Relaxed structures: Pm-3m NdB6(111) on Fm-3m TiN(100)

3 cells of NdB6(111) on 10 of TiN(100), with [10-1] along [011]; the film is strained by +2.6% and −1.2% in the plane and −0.4% along its normal. The learned potential PET-MAD placed the film on the substrate, for up to three pairs of terminations. DFT then relaxed up to 6 Å on each side of the interface, with the rest of the substrate held and the rest of the film rigid, and the same atoms of each slab alone.

The interface (90 B, 60 N, 15 Nd and 60 Ti atoms), relaxed in r2SCAN+rVV10:
225
Lattice="-5.9858 0 0 -2.9929 -14.9645 0 0 0 38.4" pbc="T T F"
N -5.984 -11.972 7.569
N -2.991 -11.972 7.569
N -5.984 -8.979 7.569
N -2.991 -8.979 7.569
N -5.984 -5.986 7.569
N -2.991 -5.986 7.569
N -5.984 -2.993 7.569
N -2.991 -2.993 7.569
N -5.984 0 7.569
N -2.991 0 7.569
Ti -7.482 -13.471 7.752
Ti -4.489 -13.471 7.752
Ti -7.482 -10.478 7.752
Ti -4.489 -10.478 7.752
Ti -4.489 -7.485 7.752
Ti -1.496 -7.485 7.752
Ti -4.489 -4.492 7.752
Ti -1.496 -4.492 7.752
Ti -4.489 -1.499 7.752
Ti -1.496 -1.499 7.752
N -7.482 -13.47 9.732
N -4.49 -13.47 9.732
N -7.482 -10.477 9.732
N -4.49 -10.477 9.732
N -4.49 -7.484 9.732
N -1.497 -7.484 9.732
N -4.49 -4.491 9.732
N -1.497 -4.491 9.732
N -4.49 -1.498 9.732
N -1.497 -1.498 9.732
Ti -5.988 -11.974 9.752
Ti -2.995 -11.974 9.752
Ti -5.988 -8.981 9.752
Ti -2.995 -8.981 9.752
Ti -5.988 -5.988 9.752
Ti -2.995 -5.988 9.752
Ti -5.988 -2.995 9.752
Ti -2.995 -2.995 9.752
Ti -2.995 -0.002 9.752
Ti -0.002 -0.002 9.752
Ti -7.485 -13.468 11.833
Ti -4.492 -13.468 11.833
Ti -7.485 -10.475 11.833
Ti -4.492 -10.475 11.833
Ti -4.492 -7.482 11.833
Ti -1.499 -7.482 11.833
Ti -4.492 -4.49 11.833
Ti -1.499 -4.49 11.833
Ti -4.492 -1.497 11.833
Ti -1.499 -1.497 11.833
N -5.986 -11.973 11.862
N -2.993 -11.973 11.862
N -5.986 -8.98 11.862
N -2.993 -8.98 11.862
N -5.986 -5.987 11.862
N -2.993 -5.987 11.862
N -5.986 -2.994 11.862
N -2.993 -2.994 11.862
N -2.993 -0.001 11.862
N 0 -0.001 11.862
N -7.484 -13.48 13.932
N -4.491 -13.476 13.916
N -7.485 -10.481 13.939
N -4.491 -10.478 13.931
N -4.491 -7.484 13.928
N -1.498 -7.482 13.909
N -1.498 -4.484 13.946
Ti -5.99 -11.976 13.963
Ti -2.992 -11.977 13.963
Ti -5.99 -8.984 13.967
Ti -2.992 -8.983 13.968
Ti -5.988 -5.981 13.976
Ti -2.994 -5.98 13.977
N -4.491 -4.484 13.96
Ti -5.984 -2.99 14.004
Ti -2.999 -2.989 14.004
N -4.491 -1.506 13.983
N -1.498 -1.507 13.97
Ti -5.985 -0.024 13.994
Ti -2.997 -0.022 13.992
Ti -7.483 -13.458 16.045
Ti -4.491 -13.475 16.012
Ti -4.493 -10.48 16.044
Ti -7.485 -7.514 16
Ti -4.491 -7.501 16.039
N -5.99 -11.975 16.057
N -2.991 -11.974 16.056
Ti -7.483 -10.483 16.07
N -5.984 -8.992 16.074
N -2.997 -8.993 16.075
N -5.984 -5.989 16.07
N -2.998 -5.988 16.07
Ti -4.49 -4.471 16.117
Ti -1.499 -4.464 16.062
Ti -4.492 -1.534 16.108
Ti -1.497 -1.53 16.132
N -5.986 -0.013 16.104
N -2.996 -0.014 16.105
N -5.986 -3.003 16.163
N -2.996 -3.002 16.163
N -4.49 -13.459 18.005
N -7.483 -7.516 17.969
Ti -5.982 -14.859 18.108
Ti -3 -14.86 18.105
N -7.484 -13.453 18.142
Ti -5.956 -11.993 18.119
Ti -3.027 -11.995 18.119
N -4.49 -10.45 18.12
Ti -5.982 -8.972 18.11
Ti -2.999 -8.973 18.108
Ti -6.036 -6.044 18.087
Ti -2.947 -6.044 18.086
N -4.491 -7.501 18.175
N -4.492 -4.599 18.233
N -1.497 -4.501 18.186
N -7.485 -10.504 18.29
Ti -6.008 -3.053 18.283
Ti -2.972 -3.046 18.283
N -4.491 -1.478 18.3
N -1.497 -1.46 18.357
B -4.489 -1.626 19.891
B -4.492 -11.656 20.363
B -5.335 -13.074 20.455
B -3.649 -13.074 20.455
B -6.66 -8.033 20.525
B -2.327 -8.03 20.526
B -1.5 -6.589 20.466
B -5.303 -3.028 20.608
B -3.68 -3.03 20.605
Nd -7.486 -10.784 20.929
Nd -4.49 -5.885 21.032
Nd -1.5 -1.029 20.954
B -4.491 -0.292 21.067
B -8.371 -13.752 21.256
B -6.599 -13.751 21.257
B -4.492 -10.266 21.256
B -5.374 -8.74 21.281
B -3.611 -8.74 21.28
B -1.498 -5.223 21.329
B -6.599 -3.71 21.369
B -2.384 -3.712 21.367
B -8.367 -14.852 22.647
B -6.603 -14.851 22.646
B -7.486 -13.319 22.713
B -5.381 -9.793 22.717
B -3.602 -9.791 22.716
B -4.493 -8.282 22.753
B -6.599 -4.772 22.793
B -2.385 -4.771 22.794
B -1.5 -3.28 22.826
Nd -4.49 -12.607 23.182
Nd -7.481 -7.577 23.21
Nd -4.49 -2.655 23.277
B -7.487 -11.975 23.7
B -6.598 -10.435 23.672
B -2.386 -10.434 23.672
B -4.493 -6.951 23.723
B -5.379 -5.425 23.712
B -3.606 -5.425 23.712
B -2.391 -0.451 23.664
B -0.608 -0.451 23.664
B -1.5 -1.949 23.751
B -4.492 -14.866 25.096
B -6.599 -11.424 25.12
B -2.387 -11.423 25.121
B -7.486 -9.905 25.104
B -5.378 -6.429 25.145
B -3.609 -6.43 25.144
B -4.492 -4.919 25.14
B -2.39 -1.414 25.139
B -0.611 -1.415 25.137
Nd -7.486 -14.22 25.564
Nd -4.493 -9.232 25.564
Nd -1.5 -4.244 25.564
B -4.492 -13.545 26.084
B -5.381 -12.045 26.075
B -3.607 -12.045 26.076
B -7.485 -8.557 26.084
B -6.6 -7.057 26.076
B -2.388 -7.056 26.075
B -4.492 -3.569 26.084
B -5.381 -2.068 26.075
B -3.607 -2.069 26.076
B -5.384 -13.044 27.522
B -3.605 -13.044 27.523
B -4.496 -11.533 27.514
B -6.598 -8.055 27.523
B -2.391 -8.056 27.522
B -1.503 -6.545 27.514
B -5.384 -3.068 27.522
B -3.605 -3.067 27.523
B -4.496 -1.557 27.514
Nd -7.482 -10.887 27.93
Nd -4.489 -5.899 27.93
Nd -1.496 -0.911 27.93
B -8.363 -13.689 28.489
B -6.611 -13.691 28.487
B -4.494 -10.191 28.499
B -5.37 -8.7 28.489
B -3.618 -8.703 28.487
B -1.501 -5.203 28.499
B -6.611 -3.715 28.487
B -2.377 -3.712 28.489
B -4.494 -0.215 28.499
B -8.356 -14.667 29.977
B -6.615 -14.668 29.977
B -7.485 -13.19 29.965
B -5.363 -9.678 29.977
B -3.622 -9.68 29.977
B -4.492 -8.202 29.965
B -6.615 -4.692 29.977
B -2.37 -4.69 29.977
B -1.499 -3.214 29.965
Nd -4.504 -12.518 30.29
Nd -1.511 -7.53 30.29
Nd -4.504 -2.542 30.29
B -7.482 -11.745 30.695
B -6.673 -10.356 30.701
B -2.31 -10.358 30.695
B -4.489 -6.757 30.695
B -5.303 -5.37 30.695
B -3.68 -5.368 30.701
B -1.496 -1.769 30.695
B -2.31 -0.381 30.695
B -0.687 -0.38 30.701

The strained slab of Pm-3m NdB6(111) alone (90 B and 15 Nd atoms), relaxed in r2SCAN+rVV10:
105
Lattice="-5.9858 0 0 -2.9929 -14.9645 0 0 0 24" pbc="T T F"
B -5.3 -13.19 6.938
B -3.681 -13.19 6.939
B -4.491 -11.789 6.949
B -6.674 -8.202 6.939
B -2.307 -8.202 6.938
B -1.498 -6.8 6.949
B -5.3 -3.213 6.938
B -3.681 -3.214 6.939
B -4.491 -1.812 6.949
Nd -7.485 -10.982 7.45
Nd -4.492 -5.993 7.45
Nd -1.499 -1.005 7.45
B -8.357 -13.844 7.686
B -6.609 -13.844 7.685
B -4.49 -10.362 7.72
B -5.364 -8.856 7.686
B -3.616 -8.856 7.685
B -1.497 -5.374 7.72
B -6.61 -3.868 7.685
B -2.371 -3.868 7.686
B -4.49 -0.386 7.72
B -7.483 -13.314 9.139
B -4.49 -8.326 9.139
B -1.497 -3.338 9.139
B -8.37 -14.822 9.159
B -6.594 -14.822 9.158
B -5.377 -9.834 9.159
B -3.601 -9.834 9.158
B -6.594 -4.846 9.158
B -2.384 -4.846 9.159
Nd -4.486 -12.634 9.714
Nd -7.478 -7.646 9.714
Nd -4.486 -2.658 9.714
B -7.483 -11.984 10.121
B -6.593 -10.457 10.114
B -2.385 -10.457 10.113
B -4.491 -6.996 10.121
B -5.378 -5.469 10.113
B -3.6 -5.468 10.114
B -1.498 -2.008 10.121
B -2.385 -0.481 10.113
B -0.607 -0.48 10.114
B -4.489 -14.938 11.541
B -6.597 -11.466 11.548
B -2.384 -11.466 11.55
B -7.482 -9.95 11.541
B -5.376 -6.478 11.55
B -3.604 -6.478 11.548
B -4.489 -4.962 11.541
B -2.383 -1.49 11.55
B -0.611 -1.49 11.548
Nd -7.483 -14.271 11.979
Nd -4.49 -9.283 11.979
Nd -1.497 -4.295 11.979
B -4.489 -13.596 12.499
B -5.378 -12.096 12.491
B -3.604 -12.096 12.491
B -7.482 -8.608 12.499
B -6.597 -7.108 12.491
B -2.385 -7.107 12.491
B -4.489 -3.62 12.499
B -5.378 -2.119 12.491
B -3.604 -2.12 12.491
B -5.381 -13.095 13.937
B -3.602 -13.095 13.939
B -4.493 -11.584 13.93
B -6.595 -8.106 13.939
B -2.388 -8.107 13.937
B -1.5 -6.596 13.93
B -5.381 -3.119 13.937
B -3.602 -3.118 13.939
B -4.493 -1.608 13.93
Nd -7.479 -10.938 14.346
Nd -4.486 -5.95 14.346
Nd -1.494 -0.962 14.346
B -8.36 -13.74 14.904
B -6.608 -13.742 14.902
B -4.491 -10.242 14.915
B -5.367 -8.752 14.904
B -3.615 -8.754 14.902
B -1.498 -5.254 14.915
B -6.608 -3.766 14.902
B -2.375 -3.763 14.904
B -4.491 -0.266 14.915
B -8.353 -14.718 16.392
B -6.612 -14.719 16.393
B -7.482 -13.241 16.381
B -5.36 -9.729 16.392
B -3.619 -9.731 16.393
B -4.489 -8.253 16.381
B -6.612 -4.743 16.393
B -2.367 -4.741 16.392
B -1.496 -3.265 16.381
Nd -4.501 -12.569 16.705
Nd -7.494 -7.581 16.705
Nd -4.501 -2.593 16.705
B -7.479 -11.796 17.11
B -6.67 -10.407 17.116
B -2.307 -10.409 17.11
B -4.486 -6.808 17.11
B -5.3 -5.421 17.11
B -3.677 -5.419 17.116
B -1.493 -1.82 17.11
B -2.307 -0.432 17.11
B -0.684 -0.431 17.116
